Relaxed surfaces of Hf2Si3Ge (Amm2)

Miller indices refer to the conventional cell with roughly a = 3.7 Å, b = 3.7 Å, c = 14.7 Å. A slab's termination, or an adsorbate's site, needn't be the most stable one. Unless it was free, the lattice is the bulk crystal's, which may come from another functional.

A (001) slab (2 Ge, 4 Hf and 6 Si atoms), relaxed in r2SCAN with the first 4 atoms held:
12
Lattice="3.6616 0 0 0 3.6849 0 0 0 28.1054" pbc="T T F"
Hf 1.831 0 12.493
Si 0 1.842 13.22
Ge 1.831 1.842 14.885
Hf 0 0 15.686
Ge 1.831 0 7.624
Hf 0 1.842 8.299
Si 0 0 10.384
Si 1.831 1.842 10.393
Si 1.831 0 17.79
Si 0 1.842 17.781
Hf 1.831 1.842 19.879
Si 0 0 20.44

A (102) slab (5 Ge, 10 Hf and 15 Si atoms), relaxed in r2SCAN with the first 14 atoms held:
30
Lattice="3.6849 0 0 1.8424 8.2431 0 0 0 30.502" pbc="T T F"
Hf 1.842 6.427 11.876
Hf 1.842 2.753 12.098
Si 1.842 0.058 12.805
Ge 3.685 4.897 13.16
Si 3.685 2.592 14.061
Si 1.842 7.495 14.449
Hf 1.842 4.8 15.156
Hf 1.842 1.127 15.378
Si 3.685 6.674 16.085
Ge 3.685 3.27 16.441
Si 3.685 0.965 17.342
Si 1.842 5.869 17.729
Hf 1.842 3.174 18.437
Hf 3.685 7.743 18.659
Si 3.684 6.253 7.512
Si 3.685 2.429 7.917
Hf 1.842 8.036 8.625
Hf 1.843 4.488 8.766
Si 1.843 1.734 9.423
Ge 3.685 6.442 9.891
Si 3.685 4.12 10.697
Si 3.685 0.873 11.172
Si 3.685 5.053 19.353
Ge 3.685 1.726 19.779
Si 1.842 7.714 20.678
Si 1.842 4.187 21.097
Hf 1.842 1.437 21.762
Hf 3.685 6.126 21.871
Si 3.685 3.503 22.611
Ge 1.843 7.917 23.079

A (100) slab (4 Ge, 8 Hf and 12 Si atoms), relaxed in r2SCAN with the first 12 atoms held:
24
Lattice="3.6849 0 0 1.8424 7.3852 0 0 0 27.8156" pbc="T T F"
Ge 1.842 0.803 11.162
Si 3.685 3.704 11.162
Hf 1.842 5.796 11.162
Hf 3.685 1.604 12.992
Si 1.842 3.695 12.992
Si 3.685 6.524 12.992
Ge 1.842 0.803 14.823
Si 3.685 3.704 14.823
Hf 1.842 5.796 14.823
Hf 3.685 1.604 16.654
Si 1.842 3.695 16.654
Si 3.685 6.524 16.654
Ge 1.842 0.54 7.303
Si 3.685 3.753 7.608
Hf 1.842 5.819 7.628
Hf 3.685 1.534 9.248
Si 1.842 3.673 9.272
Si 3.685 6.581 9.338
Ge 1.842 0.8 18.45
Si 3.685 3.704 18.562
Hf 1.842 5.845 18.569
Hf 3.685 1.542 20.227
Si 1.842 3.635 20.235
Si 3.685 6.862 20.465

A (113) slab (5 Ge, 10 Hf and 15 Si atoms), relaxed in r2SCAN with the first 6 atoms held:
30
Lattice="5.1948 0 0 1.274 8.3499 0 0 0 24.5625" pbc="T T F"
Hf 5.244 1.491 12.127
Ge 3.937 4.213 12.095
Si 2.63 7.384 12.299
Si 5.228 7.376 12.295
Si 2.647 2.134 12.466
Hf 1.34 4.921 12.468
Ge 3.934 6.611 7.202
Si 2.551 4.685 7.647
Si 1.28 1.43 7.718
Si 3.956 1.408 7.711
Hf 5.157 3.953 7.708
Hf 1.317 7.299 7.926
Hf 2.631 2.751 9.813
Ge 1.328 5.361 9.78
Si 1.336 0.241 9.967
Si 3.939 0.25 9.964
Hf 3.899 6.12 10.107
Si 5.23 3.306 10.196
Ge 1.365 3.027 14.358
Hf 2.673 0.303 14.473
Si 2.64 6.162 14.619
Si 5.242 6.167 14.615
Si 5.214 1.056 14.846
Hf 3.955 3.659 14.789
Hf 1.343 7.464 16.65
Hf 1.403 2.429 16.895
Si 2.625 5.001 16.876
Si 5.284 4.986 16.878
Ge 4.018 1.726 17.093
Si 3.906 8.102 17.263

A (013) slab (5 Ge, 10 Hf and 15 Si atoms), relaxed in r2SCAN with the first 12 atoms held:
30
Lattice="3.6616 0 0 0 9.2246 0 0 0 28.2809" pbc="T T F"
Hf 1.831 0.879 11.709
Ge 1.831 7.085 11.668
Si 1.831 3.659 11.931
Si 0 4.77 13.4
Si 0 1.401 13.62
Hf 0 7.548 13.622
Ge 1.831 0.068 14.618
Hf 1.831 3.087 14.659
Si 1.831 5.867 14.881
Si 0 6.978 16.35
Hf 0 0.531 16.572
Si 0 3.609 16.57
Si 0 0.537 7.53
Si 0 6.068 7.49
Hf 0 3.156 7.898
Ge 1.831 4.986 8.613
Hf 1.831 7.9 8.735
Si 1.831 1.426 8.947
Si 0 2.585 10.497
Si 0 8.425 10.61
Hf 0 5.353 10.657
Ge 1.831 2.273 17.63
Hf 1.831 5.276 17.637
Si 1.831 8.051 17.777
Si 0 9.202 19.324
Hf 0 2.741 19.558
Si 0 5.635 19.657
Hf 1.831 7.457 20.359
Si 1.831 0.864 20.743
Ge 1.831 4.583 20.847

A (104) slab (5 Ge, 10 Hf and 15 Si atoms), relaxed in r2SCAN with the first 10 atoms held:
30
Lattice="3.6849 0 0 1.8424 10.4005 0 0 0 27.0521" pbc="T T F"
Si 1.842 0.046 11.573
Hf 1.842 2.827 11.752
Hf 1.842 6.383 12.7
Si 1.842 9.163 12.879
Ge 3.685 4.525 13.437
Si 3.685 2.054 13.564
Si 3.685 7.868 14.173
Hf 1.842 0.248 14.352
Hf 1.842 3.805 15.3
Si 1.842 6.585 15.479
Hf 3.685 1.048 7.742
Si 3.685 3.719 7.696
Ge 3.685 9.543 7.869
Si 3.685 7.266 8.305
Si 1.842 2.644 8.959
Hf 1.842 5.413 9.152
Hf 1.842 8.979 10.011
Si 3.685 1.324 10.361
Ge 3.685 7.085 10.769
Si 3.685 4.618 10.92
Ge 3.685 1.969 16.077
Si 1.842 9.934 16.308
Si 3.685 5.306 16.693
Hf 3.685 8.057 17.029
Hf 1.842 1.204 17.899
Si 1.842 3.981 18.09
Ge 1.842 9.746 18.814
Si 1.842 7.429 19.068
Hf 3.685 5.579 19.314
Si 3.685 2.902 19.357

A (115) slab (6 Ge, 12 Hf and 18 Si atoms), relaxed in r2SCAN with the first 14 atoms held:
36
Lattice="5.1948 0 0 -1.3399 9.8339 0 0 0 26.5794" pbc="T T F"
Si 1.307 9.588 11.277
Ge 3.937 1.862 11.401
Hf 1.34 2.463 11.93
Si 0.033 4.891 12.335
Si 2.63 4.898 12.341
Hf 1.323 7.327 12.747
Si 3.921 7.873 13.228
Ge 1.356 0.147 13.352
Hf 3.954 0.748 13.88
Si 0.049 3.183 14.292
Si 2.647 3.176 14.286
Hf 3.937 5.612 14.698
Si 1.34 6.158 15.178
Ge 2.63 8.266 15.302
Ge 3.893 6.113 7.434
Hf 1.29 5.92 8.184
Si -0.021 8.292 8.496
Si 2.567 8.306 8.524
Hf 2.545 0.913 9.016
Si -0.097 1.608 9.118
Ge 1.402 3.445 9.125
Hf 3.931 4.215 9.923
Si -0.008 6.638 10.423
Si 2.612 6.625 10.419
Hf 3.901 9.131 10.84
Hf 0.038 8.771 15.782
Si 0.083 1.43 16.195
Si 2.66 1.44 16.199
Hf 1.344 3.861 16.698
Si 3.869 4.591 17.408
Ge 0.17 6.428 17.57
Hf 2.718 7.126 17.607
Si -1.24 9.608 18.135
Si 1.344 9.6 18.116
Hf 3.973 2.163 18.426
Si 1.371 1.87 18.969
